Relaxed structures from a DFT study of the reaction Ga(CH3)3(g) + H* → Ga(CH3)2* + CH4(g) (exchange with a surface group; the molecule's C atom bonds to the surface group's H atom, and the rest of the molecule stays on the surface) at a surface P atom on H-covered InP(001)-2×2

They can include metastable forms and reference structures, such as a clean host or a free molecule. Learned potentials proposed many of the starting structures, and made any amorphous part.

A slab (C3GaH25In24P32), relaxed in r2SCAN+rVV10 with the first 28 atoms held:
85
Lattice="11.7716 0 0 0 11.7716 0 0 0 27.5" pbc="T T F"
H 0.703 0.703 6
H 6.588 0.703 6
H 2.24 2.24 6
H 8.126 2.24 6
H 5.183 5.183 6
H 11.069 5.183 6
H 0.703 6.588 6
H 6.588 6.588 6
H 2.24 8.126 6
H 8.126 8.126 6
H 5.183 11.069 6
H 11.069 11.069 6
P 1.472 1.472 6.929
P 7.357 1.472 6.929
P 4.414 4.414 6.929
P 10.3 4.414 6.929
P 1.472 7.357 6.929
P 7.357 7.357 6.929
P 4.414 10.3 6.929
P 10.3 10.3 6.929
In 2.943 0 8.4
In 8.829 0 8.4
In 0 2.943 8.4
In 5.886 2.943 8.4
In 2.943 5.886 8.4
In 8.829 5.886 8.4
In 0 8.829 8.4
In 5.886 8.829 8.4
P 4.463 1.455 9.872
P 10.238 1.563 9.882
P 7.45 4.347 9.863
P 1.451 4.465 9.871
P 10.355 7.336 9.874
P 4.348 7.45 9.878
P 1.56 10.237 9.863
P 7.337 10.353 9.866
In 5.921 5.908 11.139
In 0.043 0.029 11.153
In 2.993 3.002 11.22
In 8.895 8.901 11.207
In 5.924 0.034 11.473
In 8.886 3.021 11.536
In 0.04 5.914 11.484
In 2.997 8.91 11.531
P 7.409 7.381 12.529
P 1.526 1.483 12.567
P 4.476 4.464 12.585
P 10.363 10.358 12.592
P 7.393 1.514 13.058
P 10.363 4.472 13.098
P 1.498 7.413 13.062
P 4.466 10.376 13.076
In 6.04 8.676 14.22
In 2.917 0.28 14.341
In 0.117 2.72 14.275
In 5.673 3.032 14.296
In 3.172 5.839 14.259
In 8.814 6.199 14.281
In 11.571 8.951 14.318
In 9.118 11.77 14.285
P 8.156 9.606 15.449
P 2.258 3.699 15.462
P 6.673 5.19 15.455
P 0.743 11.115 15.493
P 5.113 6.769 15.648
P 10.953 0.908 15.825
P 3.827 2.151 15.841
P 9.704 8.038 15.827
H 3.257 9.357 16.103
H 4.78 10.114 16.624
H 1.926 4.056 16.79
H 6.951 4.946 16.821
H 7.779 9.918 16.777
H 1.058 10.797 16.833
C 3.913 9.536 16.963
H 2.104 6.689 17.573
H 3.364 10.163 17.673
Ga 4.423 7.807 17.853
C 2.874 6.677 18.351
H 6.923 8.213 18.397
H 3.169 5.64 18.526
C 6.073 7.787 18.935
H 6.341 6.773 19.239
H 2.411 7.048 19.27
H 5.929 8.375 19.845

A slab (C3GaH25In24P32), relaxed in r2SCAN+rVV10 with the first 28 atoms held:
85
Lattice="11.7716 0 0 0 11.7716 0 0 0 27.5" pbc="T T F"
H 0.703 0.703 6
H 6.588 0.703 6
H 2.24 2.24 6
H 8.126 2.24 6
H 5.183 5.183 6
H 11.069 5.183 6
H 0.703 6.588 6
H 6.588 6.588 6
H 2.24 8.126 6
H 8.126 8.126 6
H 5.183 11.069 6
H 11.069 11.069 6
P 1.472 1.472 6.929
P 7.357 1.472 6.929
P 4.414 4.414 6.929
P 10.3 4.414 6.929
P 1.472 7.357 6.929
P 7.357 7.357 6.929
P 4.414 10.3 6.929
P 10.3 10.3 6.929
In 2.943 0 8.4
In 8.829 0 8.4
In 0 2.943 8.4
In 5.886 2.943 8.4
In 2.943 5.886 8.4
In 8.829 5.886 8.4
In 0 8.829 8.4
In 5.886 8.829 8.4
P 4.467 1.45 9.882
P 10.239 1.561 9.868
P 7.45 4.349 9.862
P 1.451 4.465 9.868
P 10.353 7.339 9.886
P 4.347 7.453 9.87
P 1.562 10.235 9.867
P 7.341 10.347 9.866
In 0.024 0.017 11.142
In 5.925 5.92 11.129
In 2.999 3.009 11.218
In 8.891 8.903 11.23
In 5.937 0.023 11.48
In 8.896 3.015 11.522
In 0.049 5.911 11.488
In 3.002 8.9 11.533
P 1.496 1.5 12.541
P 7.39 7.39 12.547
P 4.468 4.494 12.574
P 10.34 10.383 12.611
P 7.422 1.506 13.042
P 10.362 4.462 13.092
P 1.517 7.403 13.066
P 4.488 10.34 13.094
In 2.876 0.233 14.248
In 5.755 3.084 14.229
In 0.103 2.711 14.284
In 3.251 5.892 14.296
In 8.808 6.181 14.271
In 6.018 8.606 14.304
In 11.567 8.935 14.285
In 9.1 11.766 14.356
P 2.25 3.728 15.441
P 6.666 5.211 15.465
P 8.171 9.57 15.476
P 0.756 11.086 15.48
P 3.825 2.165 15.631
P 5.103 6.766 15.843
P 9.731 8.005 15.808
P 10.984 0.891 15.855
H 6.442 0.339 16.077
H 7.184 1.864 16.616
H 1.983 3.985 16.807
H 6.995 4.857 16.795
H 7.831 9.872 16.814
H 1.127 10.776 16.81
C 6.614 0.988 16.944
H 3.788 10.907 17.514
H 7.244 0.437 17.65
Ga 4.873 1.464 17.832
C 3.777 11.657 18.31
H 5.166 3.979 18.372
H 2.738 0.158 18.511
C 4.818 3.104 18.926
H 4.172 11.179 19.211
H 3.809 3.312 19.285
H 5.461 2.993 19.803

A slab (C2GaH21In24P32), relaxed in r2SCAN+rVV10 with the first 28 atoms held:
80
Lattice="11.7716 0 0 0 11.7716 0 0 0 27.5" pbc="T T F"
H 0.703 0.703 6
H 6.588 0.703 6
H 2.24 2.24 6
H 8.126 2.24 6
H 5.183 5.183 6
H 11.069 5.183 6
H 0.703 6.588 6
H 6.588 6.588 6
H 2.24 8.126 6
H 8.126 8.126 6
H 5.183 11.069 6
H 11.069 11.069 6
P 1.472 1.472 6.929
P 7.357 1.472 6.929
P 4.414 4.414 6.929
P 10.3 4.414 6.929
P 1.472 7.357 6.929
P 7.357 7.357 6.929
P 4.414 10.3 6.929
P 10.3 10.3 6.929
In 2.943 0 8.4
In 8.829 0 8.4
In 0 2.943 8.4
In 5.886 2.943 8.4
In 2.943 5.886 8.4
In 8.829 5.886 8.4
In 0 8.829 8.4
In 5.886 8.829 8.4
P 4.464 1.453 9.875
P 10.232 1.567 9.877
P 7.449 4.348 9.865
P 1.452 4.467 9.873
P 10.356 7.336 9.874
P 4.345 7.453 9.874
P 1.561 10.236 9.861
P 7.336 10.352 9.872
In 0.034 0.028 11.136
In 5.914 5.913 11.135
In 3.003 3.009 11.22
In 8.895 8.898 11.212
In 5.937 0.05 11.483
In 8.887 3.02 11.545
In 0.025 5.906 11.487
In 2.997 8.908 11.526
P 1.511 1.495 12.543
P 7.439 7.343 12.527
P 4.506 4.447 12.588
P 10.367 10.357 12.587
P 7.387 1.53 13.072
P 10.351 4.481 13.106
P 1.495 7.419 13.058
P 4.46 10.373 13.08
In 3.144 5.801 14.208
In 6.077 8.679 14.158
In 9.12 0.012 14.263
In 2.917 0.322 14.301
In 0.098 2.724 14.254
In 11.548 8.936 14.317
In 5.796 3.174 14.374
In 8.686 6.079 14.361
P 2.263 3.678 15.448
P 8.167 9.599 15.434
P 5.23 6.623 15.545
P 0.75 11.115 15.469
P 10.959 0.906 15.811
P 3.86 2.163 15.798
P 6.802 5.072 15.815
P 9.685 8.007 15.801
H 3.096 9.125 16.161
H 1.926 4.041 16.775
H 7.784 9.931 16.758
H 1.072 10.812 16.813
C 3.415 9.108 17.206
Ga 4.834 7.785 17.485
H 3.75 10.109 17.488
H 2.548 8.864 17.826
H 6.784 8.16 19.033
H 6.31 6.462 19.073
C 5.928 7.481 19.062
H 5.37 7.68 19.977
